Relaxed structures: R-3m NaInSe2(01-12) on Fm-3m HfO2(111)

3 cells of NaInSe2(01-12) on 8 of HfO2(111), with [01-1-1] along [10-1]; the film is strained by +3.4% and −2.0% in the plane and −0.6% along its normal. The learned potential PET-MAD placed the film on the substrate, for up to three pairs of terminations. DFT then relaxed up to 6 Å on each side of the interface, with the rest of the substrate held and the rest of the film rigid, and the same atoms of each slab alone.

The interface (56 Hf, 21 In, 21 Na, 112 O and 42 Se atoms), relaxed in r2SCAN+rVV10:
252
Lattice="7.1247 0 0 0 12.3404 0 0 0 57.6" pbc="T T F"
O 0.002 2.056 6.953
O 3.564 2.056 6.953
O 1.783 5.141 6.953
O 5.345 5.141 6.953
O 0.002 8.227 6.953
O 3.564 8.227 6.953
O 1.783 11.312 6.953
O 5.345 11.312 6.953
Hf 1.778 3.079 7.751
Hf 5.341 3.079 7.751
Hf 3.559 6.164 7.751
Hf 7.122 6.164 7.751
Hf 1.778 9.249 7.751
Hf 5.341 9.249 7.751
Hf 3.559 12.335 7.751
Hf 7.122 12.335 7.751
O 1.782 1.027 8.484
O 5.345 1.027 8.484
O 0.001 4.112 8.484
O 3.563 4.112 8.484
O 1.782 7.197 8.484
O 5.345 7.197 8.484
O 0.001 10.282 8.484
O 3.563 10.282 8.484
O 1.781 3.083 9.885
O 5.344 3.083 9.885
O 0 6.168 9.885
O 3.562 6.168 9.885
O 1.781 9.254 9.885
O 5.344 9.254 9.885
O 0 12.339 9.885
O 3.562 12.339 9.885
Hf 1.775 1.026 10.627
Hf 5.337 1.026 10.627
Hf 3.556 4.111 10.627
Hf 7.118 4.111 10.627
Hf 1.775 7.197 10.627
Hf 5.337 7.197 10.627
Hf 3.556 10.282 10.627
Hf 7.118 10.282 10.627
O 0 2.055 11.355
O 3.562 2.055 11.355
O 1.781 5.14 11.355
O 5.343 5.14 11.355
O 0 8.225 11.355
O 3.562 8.225 11.355
O 1.781 11.31 11.355
O 5.343 11.31 11.355
O 1.781 1.028 12.822
O 5.343 1.028 12.822
O 0 4.114 12.822
O 3.562 4.114 12.822
O 1.781 7.199 12.822
O 5.343 7.199 12.822
O 0 10.284 12.822
O 3.562 10.284 12.822
Hf 0 2.057 13.55
Hf 3.562 2.057 13.55
Hf 1.781 5.142 13.55
Hf 5.343 5.142 13.55
Hf 0 8.227 13.55
Hf 3.562 8.227 13.55
Hf 1.781 11.312 13.55
Hf 5.343 11.312 13.55
O 0 0 14.277
O 3.562 0 14.277
O 1.781 3.085 14.277
O 5.343 3.085 14.277
O 0 6.17 14.277
O 3.562 6.17 14.277
O 1.781 9.255 14.277
O 5.343 9.255 14.277
O 0 2.057 15.731
O 3.562 2.057 15.731
O 1.781 5.142 15.731
O 5.343 5.142 15.731
O 0 8.227 15.731
O 3.562 8.227 15.731
O 1.781 11.312 15.731
O 5.343 11.312 15.731
Hf 0 0 16.458
Hf 3.562 0 16.458
Hf 1.781 3.085 16.458
Hf 5.343 3.085 16.458
Hf 0 6.17 16.458
Hf 3.562 6.17 16.458
Hf 1.781 9.255 16.458
Hf 5.343 9.255 16.458
O 1.781 1.028 17.186
O 5.343 1.028 17.186
O 0 4.114 17.186
O 3.562 4.114 17.186
O 1.781 7.199 17.186
O 5.343 7.199 17.186
O 0 10.284 17.186
O 3.562 10.284 17.186
O 0 0 18.64
O 3.562 0 18.64
O 1.781 3.085 18.64
O 5.343 3.085 18.64
O 0 6.17 18.64
O 3.562 6.17 18.64
O 1.781 9.255 18.64
O 5.343 9.255 18.64
Hf 1.781 1.028 19.367
Hf 5.343 1.028 19.367
Hf 0 4.114 19.367
Hf 3.562 4.114 19.367
Hf 1.781 7.199 19.367
Hf 5.343 7.199 19.367
Hf 0 10.284 19.367
Hf 3.562 10.284 19.367
O 0 2.057 20.094
O 3.562 2.057 20.094
O 1.781 5.142 20.094
O 5.343 5.142 20.094
O 0 8.227 20.094
O 3.562 8.227 20.094
O 1.781 11.312 20.094
O 5.343 11.312 20.094
O 5.418 1.005 21.519
O 3.584 4.162 21.522
O 1.819 7.197 21.517
O 1.706 0.956 21.595
O 7.069 4.106 21.577
O 5.298 7.172 21.59
O 0.037 10.338 21.558
O 3.526 10.287 21.654
Hf 3.538 2.111 22.241
Hf 5.33 5.148 22.248
Hf 7.097 2.032 22.266
Hf 1.77 5.165 22.271
Hf 3.541 8.22 22.301
Hf 7.104 8.238 22.339
Hf 1.764 11.272 22.353
Hf 5.358 11.293 22.357
O 1.781 3.092 22.907
O 3.648 0.171 22.985
O 5.271 3.029 23.014
O 0.059 6.211 23.009
O 5.427 9.292 23.013
O 3.494 6.138 23.079
O 1.69 9.143 23.089
O 7.077 12.261 23.235
O 5.408 5.13 24.335
O 0.011 2.171 24.399
O 3.653 8.255 24.384
O 2.187 11.141 24.413
O 3.422 2.218 24.464
O 1.71 5.03 24.456
O 7.01 8.133 24.578
O 5.062 11.209 24.637
Hf 3.515 0.227 25.043
Hf 1.645 3.108 25.105
Hf 5.326 3.183 25.139
Hf 3.571 6.148 25.194
Hf 7.097 6.162 25.167
Hf 1.832 9.199 25.263
Hf 5.287 9.218 25.317
Hf 7.006 0.035 25.37
O 0.11 10.4 25.644
O 5.266 1.177 25.771
O 1.704 0.967 25.909
O 1.852 7.09 25.909
O 7.037 4.102 26.083
O 3.701 4.218 26.119
O 5.232 6.972 26.052
O 3.497 9.679 26.427
Se 6.801 8.775 27.876
Se 6.451 0.126 28.1
Na 4.031 4.139 28.602
Na 3.822 8.834 28.563
In 1.429 1.669 28.736
Se 1.02 4.63 29.036
In 7.087 6.93 29.609
Na 4.086 0.263 29.684
In 0.135 10.6 29.758
Se 5.165 2.354 31.126
Se 5.041 6.418 31.078
Se 1.411 8.517 31.108
Se 1.444 0.098 31.184
Se 5.088 10.425 31.209
Se 1.432 4.391 31.361
In 6.132 4.34 32.616
In 6.229 0.404 32.7
Na 2.768 2.232 32.732
Na 2.713 6.524 32.812
In 6.266 8.511 32.825
Na 2.709 10.539 32.882
Se 0.174 2.371 34.323
Se 0.174 6.484 34.323
Se 0.174 10.598 34.323
Se 4.075 0.278 34.414
Se 4.075 4.392 34.414
Se 4.075 8.505 34.414
Na 1.591 0.296 35.995
In 5.154 2.354 35.993
Na 1.591 4.41 35.995
In 5.154 6.467 35.993
Na 1.591 8.523 35.995
In 5.154 10.581 35.993
Se 6.232 0.314 37.574
Se 6.232 4.428 37.574
Se 6.232 8.541 37.574
Se 3.008 2.335 37.666
Se 3.008 6.449 37.666
Se 3.008 10.562 37.666
In 4.086 0.297 39.245
Na 0.523 2.353 39.246
In 4.086 4.41 39.245
Na 0.523 6.467 39.246
In 4.086 8.524 39.245
Na 0.523 10.58 39.246
Se 5.164 2.371 40.826
Se 5.164 6.484 40.826
Se 5.164 10.598 40.826
Se 1.941 0.278 40.917
Se 1.941 4.392 40.917
Se 1.941 8.505 40.917
Na 6.581 0.296 42.498
In 3.019 2.354 42.497
Na 6.581 4.41 42.498
In 3.019 6.467 42.497
Na 6.581 8.523 42.498
In 3.019 10.581 42.497
Se 4.097 0.314 44.077
Se 4.097 4.428 44.077
Se 4.097 8.541 44.077
Se 0.873 2.335 44.169
Se 0.873 6.449 44.169
Se 0.873 10.562 44.169
In 1.918 0.297 45.743
Na 5.58 2.356 45.75
In 1.918 4.41 45.743
Na 5.58 6.47 45.75
In 1.918 8.524 45.743
Na 5.58 10.583 45.75
Se 3.126 2.369 47.216
Se 3.126 6.482 47.216
Se 3.126 10.596 47.216
Se 6.902 0.275 47.502
Se 6.902 4.389 47.502
Se 6.902 8.502 47.502
Na 4.284 0.314 48.979
In 1.182 2.416 49.035
Na 4.284 4.427 48.979
In 1.182 6.529 49.035
Na 4.284 8.541 48.979
In 1.182 10.642 49.035
Se 1.824 0.367 50.579
Se 1.824 4.481 50.579
Se 1.824 8.594 50.579

The strained slab of R-3m NaInSe2(01-12) alone (21 In, 21 Na and 42 Se atoms), relaxed in r2SCAN+rVV10:
84
Lattice="7.1247 0 0 0 12.3404 0 0 0 35.84" pbc="T T F"
Se 6.148 3.982 6.565
Se 6.153 8.095 6.567
Se 6.147 12.208 6.566
In 6.715 1.949 8.07
In 6.718 6.062 8.072
In 6.718 10.178 8.073
Na 3.652 0.178 8.204
Na 3.653 4.293 8.204
Na 3.654 8.406 8.202
Se 1.151 0.602 9.713
Se 1.153 4.718 9.716
Se 1.153 8.831 9.716
Se 4.88 2.327 9.952
Se 4.881 6.441 9.952
Se 4.88 10.554 9.952
In 6.117 0.344 11.433
Na 2.442 2.515 11.441
In 6.117 4.458 11.433
Na 2.445 6.629 11.445
In 6.117 8.571 11.432
Na 2.446 10.74 11.448
Se 0.029 2.458 13.016
Se 0.029 6.571 13.016
Se 0.029 10.684 13.016
Se 3.93 0.365 13.108
Se 3.93 4.478 13.108
Se 3.93 8.592 13.108
Na 1.446 0.383 14.688
In 5.008 2.44 14.687
Na 1.446 4.496 14.688
In 5.008 6.554 14.687
Na 1.446 8.61 14.688
In 5.008 10.667 14.687
Se 6.087 0.401 16.268
Se 6.087 4.514 16.268
Se 6.087 8.628 16.268
Se 2.863 2.422 16.359
Se 2.863 6.535 16.359
Se 2.863 10.649 16.359
In 3.941 0.384 17.939
Na 0.378 2.44 17.94
In 3.941 4.497 17.939
Na 0.378 6.553 17.94
In 3.941 8.611 17.939
Na 0.378 10.667 17.94
Se 5.019 2.458 19.52
Se 5.019 6.571 19.52
Se 5.019 10.684 19.52
Se 1.795 0.365 19.611
Se 1.795 4.478 19.611
Se 1.795 8.592 19.611
Na 6.436 0.383 21.191
In 2.874 2.44 21.19
Na 6.436 4.496 21.191
In 2.874 6.554 21.19
Na 6.436 8.61 21.191
In 2.874 10.667 21.19
Se 3.952 0.401 22.771
Se 3.952 4.514 22.771
Se 3.952 8.628 22.771
Se 0.728 2.422 22.862
Se 0.728 6.535 22.862
Se 0.728 10.649 22.862
In 1.773 0.383 24.437
Na 5.435 2.443 24.443
In 1.773 4.497 24.437
Na 5.435 6.556 24.443
In 1.773 8.61 24.437
Na 5.435 10.67 24.443
Se 2.981 2.455 25.91
Se 2.981 6.569 25.91
Se 2.981 10.682 25.91
Se 6.757 0.362 26.195
Se 6.757 4.475 26.195
Se 6.757 8.589 26.195
Na 4.139 0.401 27.672
In 1.037 2.502 27.728
Na 4.139 4.514 27.672
In 1.037 6.615 27.728
Na 4.139 8.627 27.672
In 1.037 10.729 27.728
Se 1.679 0.454 29.273
Se 1.679 4.567 29.273
Se 1.679 8.681 29.273
